Relaxed structures from a DFT study of the gas-phase addition MoO2Br2 + BCl3 → MoO(BCl2O)Br2Cl

They can include metastable forms and fragments. Learned potentials proposed many of the starting structures.

A free molecule (1 B, 2 Br, 3 Cl, 1 Mo and 2 O atoms, singlet), relaxed in ωB97X-D3(BJ):
9
pbc="F F F"
Mo -0.48 -0.527 0.868
Br 1.006 -1.632 2.404
Br -0.16 -2.407 -0.646
Cl 0.034 1.434 1.914
O -1.972 -0.838 1.439
O -0.724 0.525 -0.708
B 0.305 0.97 -1.454
Cl 0.049 1.915 -2.889
Cl 1.942 0.559 -0.928
